Relaxed structures: Fm-3m Pt(100) on R-3m CuCrO2(1-102)

5 cells of Pt(100) on 2 of CuCrO2(1-102), with [031] along [11-20]; the film is strained by −4.2% and −4.6% in the plane and +5.9% along its normal. The learned potential PET-MAD placed the film on the substrate, for up to three pairs of terminations. DFT then relaxed up to 6 Å on each side of the interface, with the rest of the substrate held and the rest of the film rigid, and the same atoms of each slab alone.

The interface (Cr16Cu16O32Pt30), relaxed in r2SCAN+rVV10:
94
Lattice="5.9385 0 0 0 5.962 0 0 0 44.8" pbc="T T F"
O 0.002 3.904 7.205
O 2.971 3.904 7.205
Cr 1.486 2.896 7.794
Cr 4.455 2.896 7.794
Cu 0.001 5.671 7.775
Cu 2.971 5.671 7.775
O 2.968 1.534 8.169
O 5.937 1.534 8.169
O 1.485 3.154 9.711
O 4.454 3.154 9.711
Cr 2.968 1.928 10.152
Cr 5.938 1.928 10.152
Cu 1.486 4.929 10.204
Cu 4.455 4.929 10.204
O 1.484 0.74 10.685
O 4.453 0.74 10.685
O 0 2.414 12.096
O 2.969 2.414 12.096
Cr 1.485 1.199 12.611
Cr 4.454 1.199 12.611
Cu 0 4.18 12.611
Cu 2.969 4.18 12.611
O 0 5.946 13.126
O 2.969 5.946 13.126
O 1.485 1.718 14.528
O 4.454 1.718 14.528
Cr 0 0.502 15.043
Cr 2.969 0.502 15.043
Cu 1.485 3.484 15.043
Cu 4.454 3.484 15.043
O 1.485 5.25 15.557
O 4.454 5.25 15.557
O 0 1.021 16.96
O 2.969 1.021 16.96
Cu 0 2.787 17.474
Cu 2.969 2.787 17.474
Cr 1.485 5.768 17.474
Cr 4.454 5.768 17.474
O 0 4.553 17.989
O 2.969 4.553 17.989
O 1.485 0.324 19.392
O 4.454 0.324 19.392
Cu 1.485 2.09 19.906
Cu 4.454 2.09 19.906
Cr 0 5.071 19.906
Cr 2.969 5.071 19.906
O 1.484 3.855 20.416
O 4.455 3.854 20.399
O 0 5.568 21.831
O 2.973 5.566 21.825
Cu 2.971 1.367 22.34
Cr 4.453 4.338 22.321
Cr 1.49 4.354 22.342
Cu 0.002 1.367 22.359
O 2.963 3.13 22.847
O 0.008 3.14 22.857
O 4.436 4.819 24.207
O 1.512 4.853 24.252
Cu 4.5 0.586 24.801
Cr 2.988 3.614 24.796
Cr 0.003 3.67 24.776
Cu 1.42 0.634 24.879
O 4.493 2.394 25.161
O 1.46 2.461 25.227
Pt 5.825 5.412 26.998
Pt 4.628 1.813 27.218
Pt 1.102 3.043 27.246
Pt 2.274 0.566 27.347
Pt 3.486 4.234 27.312
Pt 4.126 0.068 29.305
Pt 0.522 1.244 29.32
Pt 5.306 3.634 29.285
Pt 1.705 4.812 29.346
Pt 2.913 2.435 29.353
Pt 2.334 0.656 31.393
Pt 4.719 1.852 31.405
Pt 1.153 3.055 31.409
Pt 3.542 4.237 31.381
Pt 5.894 5.432 31.399
Pt 4.127 0.07 33.481
Pt 0.564 1.262 33.481
Pt 2.94 2.454 33.481
Pt 5.315 3.647 33.481
Pt 1.752 4.839 33.481
Pt 2.344 0.663 35.559
Pt 4.719 1.855 35.559
Pt 1.156 3.048 35.559
Pt 3.531 4.24 35.559
Pt 5.907 5.433 35.559
Pt 4.123 0.067 37.595
Pt 0.559 1.259 37.595
Pt 2.935 2.451 37.595
Pt 5.31 3.644 37.595
Pt 1.747 4.836 37.595

The strained slab of Fm-3m Pt(100) alone (Pt30), relaxed in r2SCAN+rVV10:
30
Lattice="5.9385 0 0 0 5.962 0 0 0 24" pbc="T T F"
Pt 2.364 0.657 6.837
Pt 4.739 1.849 6.837
Pt 1.176 3.042 6.837
Pt 3.552 4.234 6.836
Pt 5.927 5.426 6.837
Pt 4.146 0.061 8.872
Pt 0.583 1.253 8.872
Pt 2.958 2.446 8.872
Pt 5.334 3.638 8.871
Pt 1.771 4.831 8.871
Pt 2.366 0.658 10.947
Pt 4.741 1.85 10.947
Pt 1.178 3.043 10.946
Pt 3.554 4.235 10.947
Pt 5.929 5.428 10.947
Pt 4.149 0.062 13.032
Pt 0.586 1.255 13.032
Pt 2.961 2.447 13.032
Pt 5.336 3.639 13.032
Pt 1.773 4.832 13.032
Pt 2.365 0.656 15.111
Pt 4.74 1.848 15.111
Pt 1.177 3.041 15.111
Pt 3.553 4.233 15.111
Pt 5.928 5.425 15.111
Pt 4.144 0.059 17.146
Pt 0.581 1.252 17.146
Pt 2.956 2.444 17.146
Pt 5.332 3.637 17.146
Pt 1.769 4.829 17.146
